Relaxed structures: LaAgF4

In LaAgF4, every Ag atom was replaced by Li, K or Cu. Each began in the structure of LaAgF4, and the atoms and the lattice relaxed within its symmetry.

LaAgF4 (P4/mmm), relaxed in PBEsol (VASP):
{"group": "P4/mmm", "cell": {"a": 4.038, "c": 5.736}, "sites": [["Ag", "1a", 0, 0, 0], ["F", "4i", 0, 0.5, 0.2696], ["La", "1d", 0.5, 0.5, 0.5]]}

LaAgF4 (P4/mmm), relaxed in WC (GPAW):
{"group": "P4/mmm", "cell": {"a": 4.044, "c": 5.746}, "sites": [["Ag", "1a", 0, 0, 0], ["F", "4i", 0, 0.5, 0.2695], ["La", "1d", 0.5, 0.5, 0.5]]}

LaAgF4 (P4/mmm), relaxed in PBEsol+U+D3(BJ) (SIESTA):
{"group": "P4/mmm", "cell": {"a": 4.027, "c": 5.673}, "sites": [["Ag", "1a", 0, 0, 0], ["F", "4i", 0, 0.5, 0.2666], ["La", "1d", 0.5, 0.5, 0.5]]}

LaLiF4 (P4/mmm), unstable to distortion according to a learned potential, relaxed in WC (GPAW):
{"group": "P4/mmm", "cell": {"a": 3.945, "c": 5.381}, "sites": [["F", "4i", 0, 0.5, 0.2474], ["La", "1d", 0.5, 0.5, 0.5], ["Li", "1a", 0, 0, 0]]}

LaLiF4 (P4/mmm), unstable to distortion according to a learned potential, relaxed in r2SCAN (VASP):
{"group": "P4/mmm", "cell": {"a": 3.958, "c": 5.374}, "sites": [["F", "4i", 0, 0.5, 0.2461], ["La", "1d", 0.5, 0.5, 0.5], ["Li", "1a", 0, 0, 0]]}

LaLiF4 (P4/mmm), unstable to distortion according to a learned potential, relaxed in HSE06 (VASP):
{"group": "P4/mmm", "cell": {"a": 3.978, "c": 5.421}, "sites": [["F", "4i", 0, 0.5, 0.2498], ["La", "1d", 0.5, 0.5, 0.5], ["Li", "1a", 0, 0, 0]]}

LaLiF4 (P4/mmm), unstable to distortion according to a learned potential, relaxed in PBEsol+U+D3(BJ) (SIESTA):
{"group": "P4/mmm", "cell": {"a": 3.918, "c": 5.318}, "sites": [["F", "4i", 0, 0.5, 0.2435], ["La", "1d", 0.5, 0.5, 0.5], ["Li", "1a", 0, 0, 0]]}

LaKF4 (P4/mmm), relaxed in PBEsol (VASP):
{"group": "P4/mmm", "cell": {"a": 4.049, "c": 6.153}, "sites": [["F", "4i", 0, 0.5, 0.2845], ["K", "1a", 0, 0, 0], ["La", "1d", 0.5, 0.5, 0.5]]}

LaKF4 (P4/mmm), relaxed in WC (GPAW):
{"group": "P4/mmm", "cell": {"a": 4.056, "c": 6.16}, "sites": [["F", "4i", 0, 0.5, 0.2842], ["K", "1a", 0, 0, 0], ["La", "1d", 0.5, 0.5, 0.5]]}

LaKF4 (P4/mmm), relaxed in HSE06 (VASP):
{"group": "P4/mmm", "cell": {"a": 4.086, "c": 6.224}, "sites": [["F", "4i", 0, 0.5, 0.2865], ["K", "1a", 0, 0, 0], ["La", "1d", 0.5, 0.5, 0.5]]}

LaKF4 (P4/mmm), relaxed in PBEsol+U+D3(BJ) (SIESTA):
{"group": "P4/mmm", "cell": {"a": 4.036, "c": 6.05}, "sites": [["F", "4i", 0, 0.5, 0.28], ["K", "1a", 0, 0, 0], ["La", "1d", 0.5, 0.5, 0.5]]}

LaCuF4 (P4/mmm), unstable to distortion according to a learned potential, relaxed in WC (GPAW):
{"group": "P4/mmm", "cell": {"a": 3.987, "c": 5.369}, "sites": [["Cu", "1a", 0, 0, 0], ["F", "4i", 0, 0.5, 0.2497], ["La", "1d", 0.5, 0.5, 0.5]]}

LaCuF4 (P4/mmm), unstable to distortion according to a learned potential, relaxed in r2SCAN (VASP):
{"group": "P4/mmm", "cell": {"a": 4.007, "c": 5.388}, "sites": [["Cu", "1a", 0, 0, 0], ["F", "4i", 0, 0.5, 0.2498], ["La", "1d", 0.5, 0.5, 0.5]]}

LaCuF4 (P4/mmm), unstable to distortion according to a learned potential, relaxed in HSE06 (VASP):
{"group": "P4/mmm", "cell": {"a": 4.027, "c": 5.504}, "sites": [["Cu", "1a", 0, 0, 0], ["F", "4i", 0, 0.5, 0.2568], ["La", "1d", 0.5, 0.5, 0.5]]}

LaCuF4 (P4/mmm), unstable to distortion according to a learned potential, relaxed in PBEsol+U+D3(BJ) (SIESTA):
{"group": "P4/mmm", "cell": {"a": 3.965, "c": 5.328}, "sites": [["Cu", "1a", 0, 0, 0], ["F", "4i", 0, 0.5, 0.2476], ["La", "1d", 0.5, 0.5, 0.5]]}

LaKF4 (P4/mmm), held on the lattice of LaAgF4, relaxed in PBEsol (VASP):
{"group": "P4/mmm", "cell": {"a": 4.038, "c": 5.736}, "sites": [["F", "4i", 0, 0.5, 0.2748], ["K", "1a", 0, 0, 0], ["La", "1d", 0.5, 0.5, 0.5]]}

LaKF4 (P4/mmm), held on the lattice of LaAgF4, relaxed in WC (GPAW):
{"group": "P4/mmm", "cell": {"a": 4.045, "c": 5.746}, "sites": [["F", "4i", 0, 0.5, 0.2744], ["K", "1a", 0, 0, 0], ["La", "1d", 0.5, 0.5, 0.5]]}

LaKF4 (P4/mmm), held on the lattice of LaAgF4, relaxed in r2SCAN (VASP):
{"group": "P4/mmm", "cell": {"a": 4.064, "c": 5.765}, "sites": [["F", "4i", 0, 0.5, 0.2743], ["K", "1a", 0, 0, 0], ["La", "1d", 0.5, 0.5, 0.5]]}

LaKF4 (P4/mmm), held on the lattice of LaAgF4, relaxed in HSE06 (VASP):
{"group": "P4/mmm", "cell": {"a": 4.073, "c": 5.886}, "sites": [["F", "4i", 0, 0.5, 0.2786], ["K", "1a", 0, 0, 0], ["La", "1d", 0.5, 0.5, 0.5]]}

LaKF4 (P4/mmm), held on the lattice of LaAgF4, relaxed in PBEsol+U+D3(BJ) (SIESTA):
{"group": "P4/mmm", "cell": {"a": 4.027, "c": 5.673}, "sites": [["F", "4i", 0, 0.5, 0.2713], ["K", "1a", 0, 0, 0], ["La", "1d", 0.5, 0.5, 0.5]]}
